Relaxed structures from a DFT study of a vacancy of As in GaAs (F-43m)

They can include metastable forms and reference structures, such as a clean host or a free molecule. Learned potentials proposed many of the starting structures, and made any amorphous part.

A periodic cell (As127Ga128, charge +3), relaxed in HSE06:
255
Lattice="-11.3671 11.3671 11.3671 11.3671 -11.3671 11.3671 11.3671 11.3671 -11.3671" pbc="T T T"
Ga 11.344 11.325 -11.324
As 12.794 9.932 -9.931
As 9.94 12.783 -9.933
Ga 11.36 8.516 -8.515
Ga 8.514 11.356 -8.512
As 7.11 7.108 -7.107
As 12.788 7.103 -7.102
As 9.946 9.945 -7.101
As 7.102 12.789 -7.101
Ga 5.742 5.671 -5.67
Ga 11.371 5.682 -5.682
Ga 17.022 5.697 -5.696
Ga 8.534 8.525 -5.678
Ga 14.202 8.529 -5.685
Ga 5.682 11.376 -5.678
Ga 11.364 11.364 -5.677
Ga 8.521 14.207 -5.677
Ga 5.686 17.044 -5.685
As 7.146 4.263 -4.262
As 12.787 4.263 -4.262
As 18.428 4.263 -4.262
As 9.955 7.108 -4.262
As 15.62 7.108 -4.262
As 7.118 9.961 -4.269
As 4.266 12.797 -4.262
As 4.266 18.463 -4.262
Ga 5.742 2.855 -2.854
Ga 11.371 2.843 -2.843
Ga 17.022 2.829 -2.828
Ga 8.553 5.697 -2.828
Ga 14.204 5.682 -2.843
Ga 11.373 8.529 -2.839
Ga 5.726 8.568 -2.818
Ga 2.854 11.395 -2.828
Ga 8.535 11.377 -2.835
Ga 5.686 14.216 -2.839
Ga 3.163 6.005 -2.52
As 1.459 1.386 -1.385
As 7.11 1.418 -1.417
As 12.788 1.423 -1.422
As 18.458 1.416 -1.415
As 4.298 4.224 -1.385
As 9.955 4.263 -1.417
As 15.62 4.263 -1.417
As 7.117 7.11 -1.415
As 12.787 7.103 -1.422
As 9.948 9.948 -1.421
As 4.268 9.959 -1.415
As 1.42 12.797 -1.417
As 7.105 12.791 -1.421
As 4.26 15.63 -1.422
As 1.42 18.463 -1.417
Ga 5.68 0.003 -0.002
Ga 11.36 0.01 -0.009
Ga 17.037 -0.011 0.012
Ga 8.534 2.847 0
Ga 14.202 2.84 0.004
Ga 19.849 2.819 0.043
Ga 5.726 5.707 0.043
Ga 11.373 5.686 0.004
Ga 17.041 5.679 0
Ga 8.538 8.536 0.012
Ga 14.215 8.516 -0.009
Ga 2.864 8.568 0.043
Ga 0.004 11.376 0
Ga 5.694 11.381 0.012
Ga 2.843 14.215 0.004
Ga -0.003 17.044 0.004
Ga 5.673 17.058 -0.009
Ga 2.836 19.884 0
Ga 2.828 2.855 0.06
Ga 0.012 5.671 0.06
As 7.099 -1.416 1.417
As 12.794 -1.406 1.407
As 18.466 -1.425 1.426
As 4.265 1.418 1.428
As 9.946 1.424 1.42
As 15.626 1.422 1.423
As 7.118 4.256 1.436
As 12.787 4.263 1.421
As 18.456 4.27 1.436
As -1.424 7.107 1.427
As 4.268 7.11 1.434
As 9.948 7.104 1.423
As 15.628 7.102 1.42
As 12.78 9.932 1.407
As 1.413 9.961 1.436
As 7.108 9.951 1.426
As -1.419 12.789 1.42
As 4.261 12.791 1.423
As 9.943 12.785 1.415
As 1.42 15.63 1.421
As 7.089 15.623 1.407
As -1.421 18.469 1.423
As 4.259 18.471 1.42
As 1.42 4.263 1.464
Ga 5.67 -2.831 2.831
Ga 11.344 -2.799 2.8
Ga 17.047 -2.845 2.845
Ga 8.514 0.013 2.831
Ga 14.203 0.009 2.843
Ga 11.364 2.848 2.839
Ga 14.21 5.677 2.839
Ga 11.371 8.516 2.843
Ga -2.829 11.356 2.831
Ga 8.528 11.37 2.845
Ga 0.006 14.207 2.839
Ga 5.674 14.214 2.843
Ga -2.833 17.046 2.843
Ga 2.835 17.053 2.839
Ga 2.836 0.001 2.851
Ga -0.014 2.829 2.87
Ga 5.682 2.847 2.851
Ga 17.04 2.835 2.852
Ga -2.841 5.679 2.851
Ga 2.854 5.697 2.87
Ga 8.535 5.69 2.852
Ga 0.004 8.524 2.851
Ga 5.694 8.536 2.855
Ga 2.848 11.377 2.852
As 12.826 -4.227 4.228
As 7.091 -4.257 4.258
As 4.259 -1.419 4.264
As 9.94 -1.408 4.258
As 15.632 -1.415 4.26
As 1.42 1.417 4.272
As 7.102 1.424 4.264
As 12.787 1.43 4.26
As -1.425 4.263 4.272
As 4.266 4.263 4.272
As 9.947 4.262 4.265
As 15.627 4.263 4.265
As -4.262 7.102 4.264
As 1.42 7.108 4.272
As 7.105 7.104 4.266
As 12.787 7.096 4.26
As -1.419 9.945 4.264
As 4.261 9.948 4.266
As 9.943 9.94 4.26
As -4.25 12.783 4.258
As 1.42 12.79 4.265
As 7.098 12.785 4.26
As -1.413 15.63 4.259
As 4.253 15.63 4.26
Ga 11.045 -5.362 5.363
Ga 8.482 -2.799 5.661
Ga 14.195 -2.782 5.697
Ga 5.673 0.01 5.677
Ga 11.354 0.028 5.671
Ga 2.84 2.843 5.689
Ga 8.521 2.848 5.682
Ga 14.207 2.846 5.685
Ga 0.001 5.682 5.689
Ga 5.686 5.686 5.691
Ga 11.368 5.679 5.685
Ga -2.833 8.516 5.677
Ga 2.843 8.529 5.691
Ga 8.526 8.516 5.689
Ga 14.221 8.498 5.671
Ga -5.641 11.325 5.661
Ga 11.379 11.308 5.697
Ga 0.006 11.364 5.682
Ga 5.674 11.368 5.689
Ga -2.814 14.196 5.671
Ga 2.837 14.21 5.685
Ga 8.465 14.222 5.697
As 9.91 -4.227 7.144
As 15.665 -4.227 7.066
As 1.42 -1.421 7.105
As 7.089 -1.406 7.112
As 12.787 -1.378 7.105
As -1.42 1.423 7.105
As 4.26 1.423 7.105
As 9.942 1.43 7.105
As -4.263 4.263 7.105
As 1.42 4.263 7.105
As 7.104 4.263 7.105
As 12.787 4.263 7.105
As -1.42 7.103 7.105
As 4.26 7.103 7.105
As 9.942 7.096 7.105
As -4.249 9.932 7.112
As 1.42 9.946 7.105
As 7.089 9.932 7.098
As 12.787 9.904 7.105
As -7.07 12.753 7.144
As -1.413 12.785 7.105
As 4.253 12.784 7.105
As 9.91 12.753 7.066
Ga 8.465 -5.696 8.513
Ga 5.674 -2.842 8.521
Ga 11.379 -2.782 8.513
Ga 2.843 -0.003 8.519
Ga 8.526 0.009 8.521
Ga 0.001 2.843 8.521
Ga 5.686 2.84 8.519
Ga 11.368 2.847 8.525
Ga -2.846 5.686 8.519
Ga 2.84 5.682 8.521
Ga 8.521 5.677 8.528
Ga 14.207 5.679 8.525
Ga -5.685 8.516 8.521
Ga -0.003 8.529 8.519
Ga 5.673 8.516 8.533
Ga 11.354 8.498 8.539
Ga 8.482 11.325 8.549
Ga -2.833 11.368 8.521
Ga 2.835 11.364 8.528
Ga 11.045 -8.847 8.847
As 7.098 -4.26 9.95
As 4.261 -1.422 9.944
As 9.943 -1.414 9.95
As 1.42 1.417 9.938
As 7.105 1.422 9.944
As -1.425 4.263 9.938
As 4.266 4.263 9.938
As 9.947 4.263 9.945
As -4.265 7.104 9.944
As 1.42 7.108 9.938
As 7.102 7.102 9.946
As -7.102 9.94 9.95
As -1.421 9.948 9.944
As 4.259 9.945 9.946
As 9.91 -7.066 9.982
As 12.749 -4.227 9.982
As 9.94 9.934 9.952
Ga 2.854 2.829 11.34
Ga -0.014 5.697 11.34
Ga 8.528 -2.845 11.365
Ga 0.004 0.001 11.359
Ga 5.694 -0.011 11.354
Ga -2.842 2.847 11.358
Ga 8.535 2.835 11.358
Ga 5.682 5.679 11.359
Ga -2.853 8.537 11.354
Ga 2.836 8.525 11.359
Ga 8.514 8.512 11.379
As 1.42 4.263 12.746
As 7.108 -1.425 12.784
As 4.267 1.416 12.776
As 7.118 4.27 12.774
As -1.427 7.11 12.776
As 4.265 7.108 12.782
Ga 5.694 -2.855 14.198
Ga 2.864 -0.043 14.167
Ga 5.726 2.819 14.167
Ga 0.012 2.855 14.15
Ga -2.885 5.707 14.167
Ga 2.828 5.671 14.15
As 4.268 -1.433 15.625
As 1.382 1.386 15.595
As -1.457 4.224 15.595
As 4.297 4.302 15.595
Ga 3.162 2.521 16.73
Ga 2.828 -0.059 19.88

A periodic cell (As127Ga128, charge +1), relaxed in r2SCAN:
255
Lattice="-11.3357 11.3357 11.3357 11.3357 -11.3357 11.3357 11.3357 11.3357 -11.3357" pbc="T T T"
As 12.75 7.089 -7.09
As 9.914 9.915 -7.09
As 7.093 12.754 -7.094
Ga 16.999 5.664 -5.662
Ga 8.497 8.491 -5.671
Ga 14.167 8.499 -5.668
Ga 5.67 11.344 -5.672
Ga 11.332 11.329 -5.668
As 12.752 4.252 -4.25
As 9.919 7.084 -4.252
As 7.089 9.924 -4.258
As 12.752 9.916 -4.25
As 4.257 12.762 -4.254
As 7.083 4.247 -4.249
Ga 8.505 5.664 -2.838
Ga 14.169 5.668 -2.829
Ga 5.688 8.526 -2.814
Ga 11.338 8.5 -2.833
Ga 8.508 11.338 -2.828
Ga 2.841 11.362 -2.826
Ga 5.674 14.175 -2.832
Ga 2.834 17.001 -2.833
Ga 3.051 5.867 -2.616
As 4.277 4.209 -1.39
As 9.919 4.247 -1.422
As 15.59 4.25 -1.417
As 7.092 7.086 -1.417
As 12.754 7.089 -1.411
As 4.253 9.933 -1.414
As 9.922 9.918 -1.415
As 1.413 12.762 -1.409
As 7.089 12.755 -1.415
As 4.251 15.584 -1.415
Ga 2.809 2.805 0.008
Ga 8.501 2.832 -0.008
Ga 14.171 2.833 -0.003
Ga 5.689 5.685 0.022
Ga 11.337 5.664 -0.005
Ga 2.853 8.526 0.021
Ga 8.509 8.505 0.005
Ga -0.006 11.344 0.003
Ga 5.676 11.345 0.009
Ga 2.834 14.175 0.008
Ga 2.83 19.823 0.006
As 7.085 -1.419 1.418
As 12.76 -1.412 1.413
As 4.25 1.409 1.415
As 9.918 1.419 1.414
As 15.596 1.418 1.409
As 1.418 4.247 1.416
As 7.088 4.243 1.421
As 12.755 4.251 1.413
As 4.25 7.086 1.425
As 9.92 7.077 1.413
As 1.409 9.924 1.422
As 7.084 9.917 1.418
As 9.919 12.745 1.421
As -1.427 12.754 1.426
As 4.251 12.755 1.422
As 1.413 15.586 1.422
As 7.081 15.578 1.414
As 4.249 18.412 1.423
Ga 5.66 -2.831 2.83
Ga 11.317 -2.81 2.815
Ga 2.828 -0.005 2.831
Ga 8.493 0.009 2.827
Ga 14.174 0.008 2.832
Ga 19.842 0.001 2.822
Ga 0 2.83 2.834
Ga 5.659 2.832 2.834
Ga 11.334 2.839 2.828
Ga 17.036 2.835 2.802
Ga 2.829 5.664 2.839
Ga 8.503 5.669 2.837
Ga 14.175 5.664 2.831
Ga -0.004 8.491 2.83
Ga 5.672 8.505 2.842
Ga 11.339 8.488 2.83
Ga 2.838 11.338 2.841
Ga 8.505 11.326 2.838
Ga -0.002 14.169 2.838
Ga 5.669 14.168 2.844
Ga 2.832 16.999 2.84
Ga -0.003 19.843 2.823
As 12.782 -4.233 4.236
As 9.916 -1.403 4.25
As 15.59 -1.415 4.248
As 12.756 1.426 4.245
As -1.416 4.25 4.248
As 15.606 4.246 4.231
As -1.423 9.915 4.247
As 9.907 9.887 4.24
As 7.077 -4.25 4.253
As 4.247 -1.418 4.251
As 1.414 1.411 4.251
As 7.08 1.419 4.251
As 4.245 4.247 4.252
As 9.917 4.248 4.251
As 1.415 7.084 4.252
As 7.079 7.077 4.253
As 12.756 7.076 4.251
As 4.252 9.918 4.256
As 7.088 12.745 4.252
As 1.415 12.751 4.254
As -1.421 15.585 4.253
As 4.25 15.583 4.257
Ga 11.311 11.305 5.644
Ga 8.482 -2.81 5.65
Ga 14.156 -2.792 5.681
Ga 5.661 0.002 5.664
Ga 11.328 0.026 5.661
Ga -2.831 2.833 5.667
Ga 2.828 2.829 5.668
Ga 8.494 2.839 5.668
Ga 14.178 2.841 5.66
Ga -0.005 5.668 5.668
Ga 5.662 5.664 5.67
Ga 11.335 5.666 5.668
Ga -2.846 8.507 5.666
Ga 2.834 8.5 5.671
Ga 8.497 8.488 5.672
Ga 14.162 8.497 5.676
Ga -0.002 11.329 5.666
Ga 5.672 11.331 5.674
Ga 8.495 14.141 5.694
Ga -2.835 14.166 5.669
Ga 2.834 14.165 5.674
Ga -0.001 17.003 5.664
As 4.25 -4.252 7.087
As 9.903 -4.233 7.115
As 15.602 -4.232 7.056
As 7.08 -1.412 7.093
As 12.752 -1.379 7.086
As -1.415 1.415 7.084
As 4.248 1.415 7.087
As 9.912 1.426 7.089
As 12.752 4.248 7.085
As -4.247 4.25 7.082
As 1.417 4.252 7.085
As 7.08 4.251 7.089
As -1.423 7.089 7.083
As 4.256 7.089 7.088
As 9.917 7.076 7.089
As 15.587 7.076 7.082
As -4.271 9.929 7.084
As 1.417 9.916 7.085
As 7.105 9.929 7.088
As -1.418 12.747 7.082
As 4.251 12.747 7.089
As 7.086 15.583 7.085
Ga 8.521 -5.714 8.52
Ga 5.672 -2.844 8.506
Ga 11.348 -2.792 8.49
Ga 2.837 -0.007 8.503
Ga 8.498 0.008 8.507
Ga 0.005 2.829 8.503
Ga 5.664 2.833 8.504
Ga 11.326 2.841 8.511
Ga -2.829 5.663 8.501
Ga 2.838 5.668 8.503
Ga 8.498 5.664 8.508
Ga -5.663 8.488 8.499
Ga -0.001 8.499 8.5
Ga 5.679 8.507 8.505
Ga 11.342 8.496 8.495
Ga -8.477 11.304 8.528
Ga -2.838 11.331 8.497
Ga 2.834 11.329 8.505
Ga 8.537 11.355 8.501
Ga -5.661 14.14 8.478
Ga -0.001 14.165 8.497
Ga 5.668 14.165 8.502
As 10.081 -7.14 9.757
As 7.102 -4.266 9.913
As 12.723 -4.232 9.935
As 4.255 -1.421 9.925
As 9.915 -1.415 9.923
As 1.42 1.411 9.92
As 7.076 1.418 9.929
As -1.412 4.247 9.919
As 4.249 4.25 9.923
As 9.898 4.246 9.94
As -4.246 7.076 9.918
As 1.418 7.084 9.919
As 7.082 7.08 9.927
As 12.749 7.076 9.92
As -7.073 9.886 9.931
As -1.418 9.917 9.915
As 4.256 9.915 9.924
As 9.925 9.914 9.913
As -4.254 12.745 9.919
As 1.418 12.751 9.917
As 7.102 12.756 9.907
Ga 8.588 -8.499 11.249
Ga 5.678 -5.674 11.333
Ga 11.318 -5.713 11.317
Ga 2.836 -2.828 11.348
Ga 8.501 -2.842 11.337
Ga 0.005 -0.004 11.341
Ga 5.663 0.001 11.349
Ga -2.825 2.832 11.337
Ga 2.833 2.83 11.337
Ga -5.67 5.669 11.334
Ga 0.005 5.664 11.332
Ga 5.664 5.662 11.347
Ga 11.329 5.664 11.34
Ga -2.839 8.504 11.329
Ga 2.837 8.491 11.341
Ga 8.503 8.5 11.335
Ga -5.671 11.325 11.334
Ga -0.005 11.338 11.33
Ga 5.68 11.337 11.332
Ga 8.469 2.835 11.369
As 9.931 -9.916 12.735
As 7.138 -7.095 12.7
As 9.925 -4.266 12.736
As -1.416 7.085 12.746
As -9.921 9.929 12.733
As 4.258 -4.255 12.751
As 1.419 -1.406 12.774
As 7.083 -1.421 12.754
As 4.238 1.42 12.771
As 1.416 4.247 12.755
As 7.031 4.241 12.807
As 4.244 7.069 12.771
As 9.911 7.08 12.756
As 7.085 9.915 12.752
Ga -2.855 5.684 14.149
Ga 8.504 -5.674 14.159
Ga 5.666 -2.836 14.172
Ga 2.832 0.019 14.205
Ga 8.489 0.001 14.175
Ga 0.025 2.805 14.164
Ga 2.85 5.622 14.19
Ga 8.49 5.662 14.173
Ga 5.668 8.493 14.169
Ga 5.581 2.837 14.257
As 7.087 -4.255 15.58
As 4.244 -1.422 15.594
As 1.404 1.436 15.645
As 7.066 1.42 15.6
As -1.443 4.209 15.561
As 7.067 7.07 15.594
As 4.088 4.196 15.75
Ga -0.215 5.864 16.789
Ga 5.671 -5.671 16.998
Ga 5.633 0.018 17.006
Ga 5.648 5.623 16.987
Ga 2.494 2.907 17.346
As 1.417 -1.416 18.421
As -1.359 1.436 18.409
As 4.194 1.435 18.434
Ga 0.341 2.907 19.499
As 1.43 1.435 21.198
Ga 0.001 0.018 22.638

A periodic cell (As127Ga128, charge +1), relaxed in HSE06:
255
Lattice="-11.3671 11.3671 11.3671 11.3671 -11.3671 11.3671 11.3671 11.3671 -11.3671" pbc="T T T"
Ga 11.367 8.529 -8.528
As 7.114 7.111 -7.113
As 12.788 7.109 -7.108
As 9.946 9.949 -7.107
As 7.102 12.788 -7.105
Ga 5.713 5.707 -5.665
Ga 11.374 5.691 -5.683
Ga 17.036 5.689 -5.688
Ga 8.53 8.533 -5.679
Ga 5.682 11.369 -5.683
Ga 8.519 14.212 -5.682
As 7.121 4.265 -4.26
As 12.786 4.263 -4.263
As 4.265 7.112 -4.264
As 9.95 7.109 -4.262
As 15.621 7.11 -4.264
As 7.104 9.95 -4.262
As 4.267 12.79 -4.258
As 18.437 4.275 -4.25
Ga 11.374 2.842 -2.835
Ga 17.036 2.837 -2.836
Ga 5.713 2.86 -2.818
Ga 2.859 5.708 -2.818
Ga 8.537 5.692 -2.833
Ga 14.21 5.68 -2.845
Ga 5.688 8.533 -2.837
Ga 11.366 8.534 -2.842
Ga 8.521 11.373 -2.838
Ga 5.689 14.211 -2.831
As 7.114 1.413 -1.414
As 12.788 1.417 -1.416
As 4.265 4.262 -1.414
As 9.95 4.263 -1.417
As 15.621 4.261 -1.415
As 7.103 7.104 -1.421
As 12.78 7.099 -1.426
As 4.254 9.948 -1.427
As 9.939 9.946 -1.418
As 7.114 12.79 -1.402
As 4.259 15.638 -1.424
Ga 11.367 -0.003 0.004
Ga 22.73 0 -0.001
Ga 2.84 2.837 0.004
Ga 8.53 2.846 0.008
Ga 14.205 2.84 0.006
Ga 19.888 2.836 -0.004
Ga -0.001 5.674 -0.001
Ga 5.688 5.688 0.008
Ga 11.366 5.684 0.009
Ga 17.055 5.676 -0.005
Ga 2.843 8.528 0.003
Ga 8.515 8.528 0.003
Ga 14.226 8.501 -0.024
Ga 0.007 11.366 -0.008
Ga 5.669 11.371 -0.006
Ga 2.839 14.216 -0.004
Ga 5.682 17.049 0.001
Ga 2.836 19.896 -0.013
As 4.263 1.419 1.421
As 9.946 1.419 1.424
As 15.634 1.418 1.416
As 21.308 1.418 1.419
As 1.418 4.256 1.421
As 7.104 4.264 1.425
As 12.785 4.262 1.427
As 18.471 4.258 1.42
As -1.418 7.1 1.42
As 4.254 7.099 1.422
As 9.939 7.107 1.421
As 15.632 7.097 1.421
As 1.419 9.946 1.42
As 7.07 9.933 1.408
As 12.745 9.916 1.391
As -1.41 12.792 1.413
As 4.254 12.792 1.419
As 7.1 15.623 1.427
As 1.416 15.651 1.399
Ga 11.363 -2.843 2.841
Ga 2.842 -0.004 2.841
Ga 8.519 -0.001 2.838
Ga 14.209 0 2.837
Ga 19.886 -0.003 2.84
Ga -0.004 2.835 2.841
Ga 5.682 2.842 2.844
Ga 11.364 2.842 2.848
Ga 17.049 2.839 2.841
Ga -2.837 5.675 2.837
Ga 2.838 5.677 2.843
Ga 8.521 5.688 2.848
Ga 14.207 5.679 2.846
Ga 0.007 8.518 2.841
Ga 5.669 8.519 2.846
Ga 8.49 11.34 2.815
Ga -2.812 11.358 2.833
Ga 2.84 11.367 2.841
Ga 0.009 14.218 2.832
Ga 5.678 14.202 2.848
Ga -2.831 17.054 2.836
Ga 2.839 17.054 2.835
Ga 11.339 8.517 2.868
As 9.96 10.001 4.247
As 12.785 -4.264 4.263
As 4.267 -1.426 4.26
As 9.941 -1.422 4.259
As 15.63 -1.42 4.261
As 1.423 1.421 4.262
As 7.102 1.421 4.262
As 12.79 1.421 4.262
As -1.421 4.259 4.264
As 4.267 4.267 4.265
As 9.941 4.264 4.266
As 15.63 4.262 4.264
As -4.253 7.097 4.27
As 1.421 7.099 4.266
As 7.114 7.124 4.265
As 12.785 7.105 4.261
As -1.41 9.939 4.266
As 4.254 9.945 4.266
As -4.22 12.788 4.262
As 1.419 12.788 4.262
As 7.105 12.788 4.262
As -1.41 15.637 4.258
As 4.254 15.631 4.258
Ga 2.838 -2.836 5.681
Ga 8.521 -2.846 5.677
Ga 14.207 -2.838 5.679
Ga -0.004 0.006 5.683
Ga 5.682 -0.001 5.681
Ga 11.364 0 5.677
Ga 2.842 2.846 5.684
Ga 8.519 2.843 5.686
Ga 14.209 2.842 5.687
Ga 0 5.679 5.686
Ga 5.689 5.694 5.686
Ga 11.363 5.684 5.683
Ga 17.041 5.689 5.687
Ga -2.831 8.522 5.689
Ga 2.839 8.521 5.69
Ga 14.161 8.546 5.701
Ga 8.543 8.559 5.681
Ga -5.637 11.381 5.67
Ga 0.009 11.358 5.693
Ga 5.678 11.374 5.676
Ga -2.812 14.217 5.692
Ga 2.84 14.209 5.683
Ga 8.49 14.235 5.71
As 12.745 -7.075 7.134
As 9.939 -4.266 7.104
As 1.418 -1.415 7.104
As 7.104 -1.422 7.1
As 12.785 -1.42 7.098
As -1.426 1.424 7.105
As 4.263 1.423 7.104
As 9.946 1.423 7.101
As -4.266 4.268 7.11
As 1.421 4.261 7.109
As 7.101 4.269 7.109
As 12.788 4.267 7.103
As -1.419 7.095 7.115
As 4.259 7.101 7.112
As 9.95 7.124 7.091
As -4.259 9.942 7.108
As 1.416 9.925 7.126
As 7.1 9.953 7.097
As -7.078 12.757 7.125
As -1.41 12.784 7.111
As 4.254 12.784 7.105
Ga 11.372 8.617 8.433
Ga 8.515 -5.687 8.522
Ga 5.688 -2.846 8.517
Ga 11.366 -2.842 8.516
Ga 2.84 0.005 8.521
Ga 8.53 -0.005 8.517
Ga 14.205 0.002 8.519
Ga -0.004 2.842 8.526
Ga 5.674 2.845 8.53
Ga 11.367 2.844 8.521
Ga -2.839 5.678 8.538
Ga 2.836 5.68 8.538
Ga 8.528 5.697 8.52
Ga 14.203 5.696 8.522
Ga -5.691 8.525 8.526
Ga 5.682 8.527 8.523
Ga -2.831 11.361 8.529
Ga 2.839 11.36 8.529
Ga 8.543 11.369 8.491
Ga 0.003 8.491 8.56
As 12.785 -9.945 9.945
As 9.939 -7.105 9.943
As 7.103 -4.263 9.946
As 4.265 -1.42 9.939
As 9.949 -1.422 9.941
As 1.418 1.42 9.947
As 7.114 1.429 9.939
As 12.788 1.424 9.941
As 9.948 4.273 9.937
As -4.266 7.104 9.947
As 7.101 7.105 9.945
As 12.777 7.161 9.889
As 4.259 9.938 9.949
As -7.12 9.954 9.926
As 9.95 9.959 9.926
As 7.114 12.786 9.927
As 12.78 -4.258 9.951
As -1.417 4.249 9.965
As 4.247 4.255 9.965
As 1.41 7.048 10.003
As -1.419 9.935 9.955
Ga 5.713 -0.018 11.343
Ga 11.37 5.718 11.332
Ga 8.536 -2.85 11.358
Ga -0.028 0.026 11.358
Ga -2.824 2.839 11.401
Ga 8.536 2.847 11.363
Ga 2.794 2.859 11.388
Ga 5.676 5.684 11.366
Ga -2.839 8.512 11.372
Ga 2.836 8.513 11.37
Ga 8.528 8.53 11.354
Ga -5.693 11.363 11.362
Ga 5.689 11.364 11.356
Ga 0.004 5.591 11.459
As 7.121 -1.424 12.785
As -1.407 1.405 12.843
As 4.289 1.452 12.767
As 7.108 4.266 12.784
As -7.109 7.108 12.78
As -1.417 7.085 12.801
As 4.247 7.085 12.796
As 9.948 7.113 12.777
As -9.947 9.948 12.783
As -4.266 9.94 12.782
As 1.421 9.942 12.789
As 7.101 9.941 12.782
As 1.362 4.092 12.959
Ga 3.067 -0.241 13.968
Ga 5.713 -2.866 14.19
Ga 5.73 2.828 14.222
Ga -2.824 5.649 14.211
Ga 2.794 5.663 14.191
Ga -5.678 8.514 14.206
Ga 5.674 8.52 14.205
Ga 0.055 2.494 14.557
As -1.407 4.207 15.645
As 4.289 4.283 15.598
As -4.253 7.085 15.627
As 4.289 -1.442 15.661
Ga 0.055 0.349 16.702
Ga -0.028 5.692 17.024
Ga 3.067 3.082 17.291
As 1.362 -1.25 18.3
As -1.407 1.436 18.416
As 4.247 -4.243 18.463
Ga 2.794 -0.017 19.871
Ga -0.028 2.815 19.9
